Relaxed structures from a DFT study of Cr on Ga's site at the threading screw (c-type) dislocation in GaN (P63mc)

They can include metastable forms and reference structures, such as a clean host or a free molecule. Learned potentials proposed many of the starting structures, and made any amorphous part.

The defect in the dipole's cell (CrGa335N336, net moment 3 μB), relaxed in r2SCAN:
672
Lattice="17.5781 -19.2567 2.5678 20.6375 19.2567 -2.5087 0 0 10.3674" pbc="T T T"
N 15.388 13.305 -1.398
N 16.967 10.538 -1.341
N 23.313 10.561 -1.302
N 24.896 13.327 -1.289
N 20.139 10.554 -1.241
N 18.548 13.316 -1.183
N 21.722 13.324 -1.156
N 23.294 16.093 -0.985
Ga 13.75 8.703 -0.923
Ga 26.522 8.726 -0.887
N 20.122 16.085 -0.937
Ga 15.347 11.458 -0.807
Ga 15.344 5.952 -0.661
Ga 24.924 5.983 -0.677
Ga 16.941 8.706 -0.686
Ga 23.33 8.726 -0.666
Ga 24.926 11.475 -0.73
Ga 20.135 8.718 -0.598
Ga 18.536 11.461 -0.617
Ga 21.731 11.47 -0.594
Ga 16.939 14.213 -0.563
Ga 18.541 5.965 -0.51
Ga 21.733 5.978 -0.512
Ga 20.129 14.213 -0.453
Ga 23.322 14.221 -0.505
Ga 16.953 3.214 -0.329
Ga 20.144 3.226 -0.279
Ga 23.327 3.242 -0.344
N 4.248 3.24 -0.249
Ga 18.53 16.959 -0.219
Ga 21.708 16.965 -0.216
Ga 12.197 0.462 0.019
Ga 15.385 0.468 -0.01
Ga 18.568 0.471 0.003
Ga 21.74 0.483 0.012
Ga 24.885 0.513 -0.011
N 32.806 3.204 0.012
N 7.494 3.23 0.058
N 9.263 0.388 0.234
Ga 2.632 2.288 0.235
Ga 23.386 -2.264 0.378
Ga 5.828 2.287 0.354
Ga 34.459 2.26 0.396
N 28.269 -3.166 0.466
Ga 13.825 -2.283 0.48
N 9.052 5.951 0.498
N 31.229 5.961 0.478
Ga 26.574 -2.24 0.607
N 29.582 3.204 0.647
Ga 31.25 2.233 0.659
N 10.62 8.705 0.689
N 29.656 8.728 0.736
Ga 24.981 -5.017 0.775
N 8.948 -3.147 0.776
N 10.739 3.215 0.805
N 7.43 -5.927 0.92
Ga 12.243 -5.023 0.907
Ga 10.634 -2.244 0.937
Ga 9.05 2.386 0.87
Ga 7.394 5.032 0.87
Ga 32.869 5.012 0.855
N 28.066 5.961 0.931
N 12.222 5.946 0.968
N 13.793 8.7 1.033
Ga 10.65 -7.772 1.141
Ga 26.569 -7.781 1.072
Ga 8.986 7.78 1.144
N 26.487 8.729 1.069
N 15.392 11.444 1.147
Ga 28.157 -4.996 1.17
N 31.467 -3.12 1.186
N 24.9 11.495 1.225
N 5.814 -3.165 1.318
N 26.497 3.171 1.339
Ga 29.713 5.016 1.315
N 15.372 5.923 1.296
N 24.905 5.953 1.278
N 16.964 8.69 1.269
N 23.315 8.72 1.288
N 18.553 11.467 1.337
Ga 29.744 -7.781 1.433
Ga 9.063 -4.985 1.363
N 13.8 3.138 1.436
Ga 10.583 5.025 1.387
N 18.552 5.935 1.445
N 21.731 5.948 1.443
N 20.138 8.708 1.356
N 21.726 11.48 1.359
N 16.977 14.232 1.391
N 23.309 14.252 1.45
Ga 7.478 -7.772 1.498
N 34.541 -3.165 1.543
Ga 29.768 -2.182 1.523
Ga 12.163 7.789 1.531
Ga 28.115 7.799 1.545
N 20.138 14.238 1.501
N 16.972 3.167 1.629
N 23.334 3.183 1.613
Ga 13.756 10.54 1.638
Ga 31.347 -5.019 1.67
N 7.163 -0.371 1.664
N 28.261 0.359 1.714
N 20.154 3.18 1.677
Ga 26.523 10.564 1.717
N 18.549 16.995 1.734
N 21.714 17.002 1.738
Ga 5.876 -5.032 1.786
N 4.164 -0.391 1.809
Ga 28.13 2.293 1.839
Ga 26.531 5.052 1.815
Ga 15.346 7.785 1.836
Ga 24.931 7.808 1.848
Ga 15.37 13.258 1.836
Ga 7.397 -2.253 1.89
N 1.024 -0.409 1.862
N 32.888 -0.351 1.896
N 36.069 -0.409 1.94
N 15.414 0.396 1.946
Ga 13.751 5.029 1.865
Ga 16.949 10.529 1.891
Ga 23.334 10.559 1.928
Ga 24.929 13.317 1.939
N 12.251 0.291 1.974
N 18.589 0.419 1.959
N 21.776 0.426 1.969
N 24.98 0.414 1.953
Ga 18.544 7.792 1.996
Ga 21.738 7.805 2.001
Ga 20.139 10.548 1.989
Ga 18.541 13.289 2.046
N 29.549 -0.271 2.062
Ga 12.23 2.22 2.052
Ga 16.949 5.043 2.095
Ga 23.338 5.059 2.083
Ga 21.733 13.302 2.073
Ga 4.25 -2.28 2.191
Ga 32.945 -2.266 2.191
N 2.62 2.352 2.192
Ga 20.145 5.052 2.161
Ga 23.323 16.057 2.242
N 15.396 -16.03 2.313
N 18.609 -16.023 2.255
N 17.016 -2.336 2.276
N 20.208 -2.325 2.258
N 23.413 -2.322 2.337
Ga 8.806 0.345 2.308
Ga 15.381 2.289 2.315
Ga 24.941 2.313 2.281
N 5.805 2.38 2.303
Ga 20.129 16.041 2.293
N 13.836 -2.361 2.432
Ga 18.564 2.301 2.395
Ga 21.752 2.309 2.394
N 34.448 2.349 2.356
N 17 -13.291 2.505
N 20.211 -13.285 2.511
N 18.612 -5.071 2.482
N 21.811 -5.063 2.529
N 18.607 -10.549 2.605
N 17.009 -7.814 2.628
N 20.211 -7.807 2.613
N 15.417 -5.081 2.582
N 26.649 -2.34 2.584
Ga 2.602 0.462 2.594
Ga 5.717 0.474 2.586
N 31.232 2.429 2.65
N 13.787 -13.296 2.658
N 23.425 -13.289 2.689
N 15.401 -10.555 2.685
N 21.814 -10.546 2.681
N 23.413 -7.8 2.75
N 25.009 -5.05 2.73
Ga 17.005 -0.452 2.697
Ga 20.183 -0.444 2.7
Ga 23.372 -0.432 2.727
Ga 26.581 -0.427 2.746
Ga 34.49 0.452 2.713
Ga 37.658 0.455 2.678
Ga 31.377 0.554 2.716
Ga 17.015 -16.975 2.809
N 13.811 -7.817 2.794
Ga 13.845 -0.459 2.751
N 8.965 2.271 2.827
N 7.422 5.061 2.824
N 32.848 5.079 2.811
N 25.015 -10.551 2.911
N 12.198 -10.541 2.911
N 12.231 -5.092 2.859
N 10.679 -2.422 2.897
N 26.601 -7.799 3.027
Ga 18.615 -3.201 2.975
Ga 21.803 -3.189 3.009
Ga 4.203 3.213 2.977
Ga 15.417 -14.229 3.13
Ga 18.607 -14.222 3.062
Ga 21.793 -14.22 3.147
N 10.608 -7.773 3.098
N 28.2 -5.064 3.126
Ga 15.443 -3.21 3.064
Ga 10.717 -0.535 3.106
N 9.031 7.767 3.102
Ga 17.015 -11.472 3.238
Ga 20.201 -11.466 3.239
Ga 17.026 -5.962 3.201
Ga 20.208 -5.951 3.178
Ga 25.001 -3.167 3.179
Ga 32.877 3.201 3.235
Ga 15.429 -8.722 3.341
Ga 18.613 -8.713 3.254
Ga 21.796 -8.707 3.319
Ga 23.39 -5.942 3.304
N 9.009 -4.992 3.324
Ga 7.378 3.18 3.27
N 10.628 4.973 3.349
N 29.633 5.031 3.276
Ga 13.826 -11.474 3.389
Ga 23.384 -11.467 3.399
N 29.786 -7.798 3.389
Ga 13.852 -5.975 3.382
Ga 12.302 -3.241 3.363
Ga 24.974 -8.711 3.531
N 7.433 -7.756 3.456
N 29.932 -2.488 3.461
N 12.205 7.754 3.489
N 28.068 7.793 3.502
Ga 12.238 -8.707 3.57
Ga 26.557 -5.952 3.593
N 31.419 -5.085 3.619
N 13.789 10.532 3.595
Ga 10.65 -11.471 3.682
Ga 10.655 -5.935 3.726
N 5.844 -4.981 3.744
Ga 28.19 -3.235 3.684
Ga 8.979 5.926 3.723
Ga 31.289 5.943 3.703
N 26.487 10.563 3.672
N 7.428 -2.172 3.849
N 27.961 2.246 3.796
N 13.797 4.987 3.823
N 26.463 5.038 3.771
N 15.377 7.766 3.791
N 24.896 7.801 3.803
N 16.963 10.539 3.845
N 15.375 13.305 3.787
Ga 9.063 -8.697 3.902
Ga 28.151 -8.712 3.859
Ga 29.632 3.208 3.883
N 18.552 7.782 3.949
Ga 10.572 8.7 3.916
N 20.137 10.555 3.943
N 23.312 10.562 3.882
N 24.895 13.328 3.895
Ga 29.748 -5.966 4.012
Ga 9.079 -3.166 3.981
N 12.242 2.178 3.997
Ga 10.566 3.139 3.998
N 16.967 5.014 4.049
N 23.306 5.039 4.036
N 21.725 7.796 3.954
Ga 29.702 8.718 3.963
N 18.542 13.317 4.001
N 21.719 13.325 4.028
Ga 7.478 -5.932 4.147
N 33 -2.254 4.127
N 4.255 -2.233 4.147
Ga 29.729 -0.71 4.124
N 20.14 5.029 4.114
N 24.874 2.282 4.233
Ga 12.154 5.934 4.195
Ga 28.107 5.97 4.16
N 20.11 16.085 4.249
N 23.29 16.093 4.199
N 15.383 2.248 4.269
N 18.559 2.266 4.349
N 21.728 2.276 4.348
Ga 13.749 8.702 4.261
Ga 26.522 8.726 4.297
Ga 31.4 -3.302 4.378
Ga 15.342 11.459 4.38
Ga 5.896 -3.177 4.542
N 2.644 0.502 4.547
N 5.848 0.535 4.519
Ga 15.344 5.952 4.522
Ga 24.923 5.985 4.507
Ga 16.939 8.707 4.499
Ga 23.329 8.727 4.518
Ga 24.925 11.475 4.453
N 37.672 0.492 4.632
Ga 26.508 3.25 4.567
Ga 20.134 8.719 4.586
Ga 18.533 11.462 4.567
Ga 21.73 11.47 4.589
Ga 16.927 14.211 4.618
N 13.776 -0.508 4.707
N 16.977 -0.49 4.652
N 20.158 -0.481 4.654
N 23.314 -0.478 4.679
N 26.401 -0.48 4.706
N 31.311 0.407 4.665
N 34.494 0.484 4.666
Ga 13.743 3.201 4.658
Ga 18.54 5.966 4.674
Ga 21.732 5.979 4.672
Ga 20.124 14.213 4.732
Ga 23.32 14.221 4.679
N 17.007 -16.916 4.767
Ga 34.524 -3.227 4.772
Ga 23.325 3.243 4.84
N 18.599 -3.226 4.93
Ga 7.506 -0.403 4.903
Ga 28.011 0.503 4.927
N 4.248 3.24 4.935
Ga 16.953 3.215 4.855
Ga 20.143 3.226 4.905
N 18.605 -14.174 5.017
N 15.392 -3.232 5.021
N 21.803 -3.222 4.966
Ga 4.257 -0.449 5.043
Ga 18.507 16.955 4.96
Ga 21.701 16.964 4.967
N 15.406 -14.179 5.085
N 21.801 -14.166 5.1
N 20.211 -5.964 5.133
N 25.012 -3.217 5.14
Ga 1.057 -0.461 5.091
Ga 32.895 -0.509 5.113
N 10.464 -0.405 5.087
N 17.006 -11.442 5.191
N 20.208 -11.438 5.192
N 18.609 -8.703 5.208
N 17.005 -5.967 5.156
Ga 36.087 -0.474 5.165
Ga 12.197 0.462 5.202
Ga 15.384 0.468 5.174
Ga 18.567 0.472 5.186
Ga 21.737 0.484 5.196
Ga 24.879 0.515 5.173
N 7.495 3.23 5.241
N 32.81 3.208 5.196
N 13.804 -11.444 5.344
N 15.404 -8.706 5.295
N 21.814 -8.704 5.273
N 13.795 -5.964 5.339
N 23.416 -5.963 5.26
N 12.167 -3.206 5.327
N 23.41 -11.449 5.353
N 9.263 0.388 5.417
Ga 2.633 2.288 5.419
Ga 15.42 -16.056 5.541
Ga 18.603 -16.049 5.484
N 12.198 -8.703 5.527
N 25.014 -8.718 5.488
Ga 17.007 -2.283 5.505
Ga 20.193 -2.278 5.486
Ga 5.828 2.287 5.538
N 10.607 -11.465 5.64
N 26.613 -5.959 5.551
N 28.235 -3.177 5.641
Ga 23.379 -2.264 5.561
Ga 34.46 2.26 5.58
Ga 17.013 -13.301 5.734
Ga 20.195 -13.295 5.74
N 10.59 -5.936 5.686
Ga 18.609 -5.035 5.711
Ga 13.824 -2.283 5.664
N 9.052 5.95 5.682
N 31.229 5.961 5.662
Ga 18.607 -10.544 5.835
N 28.196 -8.727 5.817
Ga 20.203 -7.787 5.843
Ga 15.425 -5.038 5.812
Ga 21.796 -5.028 5.757
Ga 26.556 -2.24 5.788
Ga 31.256 2.231 5.837
N 29.584 3.201 5.831
Ga 13.832 -13.302 5.884
Ga 23.377 -13.301 5.916
Ga 15.423 -10.548 5.914
Ga 21.793 -10.542 5.91
N 9.02 -8.701 5.858
Ga 17.017 -7.792 5.859
N 10.619 8.704 5.873
N 29.656 8.728 5.92
Ga 13.832 -7.792 6.025
Ga 23.389 -7.786 5.978
N 29.78 -5.957 5.965
Ga 24.975 -5.018 5.958
N 8.947 -3.146 5.96
N 10.739 3.215 5.989
Ga 32.87 5.013 6.039
Ga 24.978 -10.554 6.139
Ga 12.237 -10.547 6.138
N 7.429 -5.927 6.104
Ga 12.242 -5.023 6.091
Ga 10.633 -2.244 6.121
Ga 9.051 2.386 6.054
Ga 7.394 5.032 6.054
N 28.067 5.96 6.115
N 12.222 5.947 6.151
N 13.792 8.702 6.217
Ga 10.649 -7.771 6.325
Ga 26.565 -7.785 6.254
N 31.371 -3.168 6.304
Ga 8.985 7.779 6.328
N 26.487 8.729 6.252
N 15.385 11.457 6.334
Ga 28.141 -5.005 6.35
N 24.899 11.495 6.409
Ga 9.062 -4.985 6.547
N 5.813 -3.165 6.502
N 26.5 3.168 6.525
Ga 29.714 5.013 6.498
N 15.372 5.924 6.48
N 24.906 5.952 6.462
N 16.962 8.695 6.453
N 20.138 8.709 6.54
N 23.315 8.72 6.472
N 18.551 11.469 6.52
N 21.725 11.481 6.543
Ga 29.735 -7.788 6.617
N 13.8 3.139 6.619
Ga 10.583 5.025 6.571
N 18.551 5.937 6.629
N 21.731 5.948 6.626
N 16.972 14.234 6.573
N 23.308 14.252 6.634
Ga 7.477 -7.772 6.682
N 34.501 -3.164 6.731
Ga 29.714 -2.219 6.675
Ga 12.164 7.789 6.714
Ga 28.115 7.798 6.729
N 20.135 14.238 6.685
Ga 31.309 -5.035 6.839
N 7.162 -0.371 6.848
N 16.972 3.168 6.812
N 23.334 3.183 6.797
Ga 13.754 10.542 6.822
N 28.251 0.349 6.909
N 20.154 3.181 6.861
Ga 26.523 10.563 6.9
N 18.543 16.996 6.912
N 21.711 17.002 6.921
Ga 5.875 -5.032 6.97
N 1.021 -0.41 7.046
N 4.163 -0.391 6.993
Ga 28.133 2.287 7.027
Ga 13.751 5.03 7.048
Ga 26.532 5.051 6.999
Ga 15.346 7.786 7.019
Ga 24.931 7.808 7.032
Ga 15.35 13.281 7.012
Ga 7.396 -2.253 7.074
N 32.871 -0.396 7.086
N 36.064 -0.412 7.122
N 15.413 0.396 7.13
N 18.588 0.419 7.143
N 24.978 0.412 7.137
Ga 16.945 10.536 7.073
Ga 23.333 10.559 7.112
Ga 24.928 13.317 7.122
N 29.542 -0.298 7.23
N 12.251 0.291 7.158
N 21.775 0.426 7.153
Ga 12.23 2.22 7.236
Ga 18.542 7.795 7.179
Ga 21.737 7.805 7.185
Ga 20.137 10.549 7.173
Ga 18.536 13.29 7.23
Ga 16.949 5.044 7.279
Ga 20.144 5.053 7.345
Ga 23.338 5.059 7.267
Ga 21.731 13.302 7.257
N 18.61 -16.023 7.439
Ga 4.247 -2.28 7.375
N 20.207 -2.325 7.442
Ga 32.862 -2.319 7.378
N 2.619 2.351 7.375
Ga 23.321 16.057 7.425
N 15.398 -16.029 7.498
N 17.015 -2.336 7.46
N 23.409 -2.322 7.521
Ga 8.805 0.345 7.492
Ga 15.381 2.289 7.499
Ga 24.941 2.312 7.465
N 34.442 2.336 7.539
N 5.805 2.38 7.487
Ga 20.125 16.043 7.474
N 13.836 -2.361 7.615
Ga 18.564 2.301 7.578
Ga 21.752 2.31 7.578
N 17 -13.29 7.689
N 20.211 -13.285 7.695
N 18.611 -5.071 7.665
N 21.808 -5.063 7.712
N 13.788 -13.295 7.842
N 18.607 -10.549 7.789
N 17.009 -7.814 7.812
N 20.211 -7.807 7.797
N 15.417 -5.081 7.766
N 26.636 -2.342 7.767
Ga 2.6 0.461 7.778
Ga 5.717 0.474 7.77
N 31.232 2.414 7.829
N 23.424 -13.29 7.873
N 15.401 -10.555 7.869
N 21.814 -10.546 7.865
N 23.411 -7.801 7.933
N 25.003 -5.052 7.914
Ga 13.845 -0.459 7.934
Ga 17.005 -0.452 7.881
Ga 20.183 -0.444 7.884
Ga 23.372 -0.432 7.911
Ga 26.578 -0.431 7.934
Ga 34.477 0.434 7.89
Ga 31.362 0.535 7.891
Ga 37.653 0.451 7.862
Ga 17.016 -16.974 7.994
N 13.811 -7.817 7.978
N 12.231 -5.091 8.043
N 8.965 2.272 8.01
N 7.423 5.061 8.008
N 32.847 5.072 7.995
N 25.014 -10.553 8.095
N 12.198 -10.541 8.095
N 10.678 -2.421 8.081
Ga 18.607 -14.221 8.246
N 26.597 -7.803 8.21
Ga 15.443 -3.21 8.248
Ga 18.615 -3.201 8.159
Ga 21.801 -3.189 8.194
Ga 4.202 3.213 8.161
Ga 15.417 -14.229 8.314
Ga 21.793 -14.22 8.331
N 10.608 -7.773 8.282
N 28.183 -5.074 8.308
Ga 10.717 -0.535 8.289
N 9.033 7.769 8.287
Ga 17.015 -11.472 8.422
Ga 20.201 -11.466 8.422
Ga 18.612 -8.713 8.438
Ga 17.026 -5.962 8.385
Ga 20.206 -5.952 8.362
Ga 24.995 -3.169 8.365
Ga 32.874 3.192 8.417
Ga 15.429 -8.722 8.525
Ga 21.795 -8.707 8.503
Ga 23.386 -5.943 8.488
N 9.009 -4.992 8.508
Ga 12.301 -3.241 8.547
Ga 7.378 3.181 8.454
N 10.628 4.973 8.533
N 29.634 5.027 8.459
Ga 13.826 -11.474 8.573
Ga 23.383 -11.468 8.583
N 7.433 -7.756 8.64
N 29.781 -7.799 8.575
Ga 13.852 -5.975 8.566
N 29.923 -2.544 8.594
Ga 24.972 -8.714 8.715
N 12.206 7.755 8.673
N 28.069 7.792 8.686
Ga 12.238 -8.707 8.754
Ga 26.546 -5.958 8.779
N 31.387 -5.071 8.774
N 13.793 10.533 8.778
Ga 10.65 -11.471 8.866
Ga 10.654 -5.935 8.91
N 5.844 -4.981 8.928
Ga 28.172 -3.246 8.862
Ga 8.98 5.928 8.906
Ga 31.29 5.941 8.886
N 26.488 10.562 8.856
Ga 28.147 -8.713 9.044
N 7.428 -2.172 9.033
N 27.967 2.238 8.983
N 13.797 4.988 9.006
N 26.466 5.035 8.954
N 15.377 7.767 8.975
N 24.897 7.799 8.986
Ga 9.063 -8.698 9.085
Ga 29.635 3.205 9.066
N 18.553 7.781 9.132
N 21.726 7.795 9.138
Ga 10.574 8.704 9.1
Ga 29.703 8.717 9.147
Ga 29.737 -5.964 9.193
Ga 9.079 -3.166 9.164
N 12.243 2.178 9.18
Ga 10.566 3.14 9.181
N 16.967 5.014 9.233
N 23.307 5.038 9.22
Ga 7.477 -5.932 9.331
N 32.964 -2.268 9.35
N 4.254 -2.233 9.331
Ga 29.735 -0.76 9.294
N 20.14 5.028 9.298
Ga 28.109 5.968 9.343
N 24.876 2.28 9.416
Ga 12.155 5.934 9.378
N 15.384 2.248 9.453
N 18.559 2.266 9.533
N 21.729 2.276 9.531
Cr 31.36 -3.304 9.627
Ga 5.895 -3.177 9.726
N 2.643 0.501 9.731
N 5.848 0.535 9.702
N 16.978 -0.49 9.836
N 20.16 -0.482 9.838
N 31.297 0.395 9.842
N 34.494 0.484 9.843
N 37.671 0.491 9.816
Ga 13.743 3.201 9.841
Ga 26.512 3.245 9.75
N 13.777 -0.508 9.891
N 23.318 -0.478 9.863
N 26.409 -0.48 9.894
N 17.005 -16.919 9.951
Ga 34.52 -3.228 9.958
N 18.601 -3.226 10.114
Ga 7.505 -0.403 10.086
Ga 28.03 0.49 10.101
N 18.604 -14.176 10.2
N 15.393 -3.232 10.205
N 21.808 -3.221 10.151
Ga 4.257 -0.449 10.226
N 15.404 -14.184 10.269
N 21.801 -14.166 10.284
N 17.005 -5.968 10.339
N 20.213 -5.963 10.317
N 25.024 -3.216 10.326
Ga 1.056 -0.461 10.274
Ga 32.891 -0.495 10.299
Ga 36.084 -0.474 10.348
N 10.464 -0.405 10.27
N 17.005 -11.444 10.375
N 20.208 -11.438 10.376
N 18.609 -8.704 10.392
N 23.421 -5.962 10.445
N 13.803 -11.446 10.528
N 23.411 -11.448 10.537
N 15.404 -8.707 10.479
N 21.815 -8.704 10.457
N 13.796 -5.964 10.523
N 12.167 -3.206 10.51
Ga 15.415 -16.064 10.723
Ga 18.601 -16.051 10.667
N 12.198 -8.704 10.711
N 25.017 -8.716 10.672
N 26.623 -5.955 10.738
Ga 17.008 -2.283 10.688
Ga 20.196 -2.278 10.669
N 10.607 -11.467 10.823
Ga 17.011 -13.304 10.918
Ga 20.194 -13.296 10.924
N 10.591 -5.936 10.869
Ga 18.611 -5.035 10.895
Ga 21.798 -5.028 10.942
Ga 18.607 -10.545 11.019
N 9.02 -8.702 11.042
N 28.201 -8.722 11.002
Ga 17.018 -7.792 11.043
Ga 20.204 -7.787 11.027
Ga 15.425 -5.038 10.996
Ga 13.831 -13.305 11.068
Ga 23.377 -13.301 11.099
Ga 15.423 -10.549 11.098
Ga 21.793 -10.542 11.094
Ga 13.832 -7.793 11.208
Ga 23.39 -7.785 11.162
N 29.805 -5.94 11.157
Ga 24.979 -10.552 11.323
Ga 12.237 -10.548 11.322
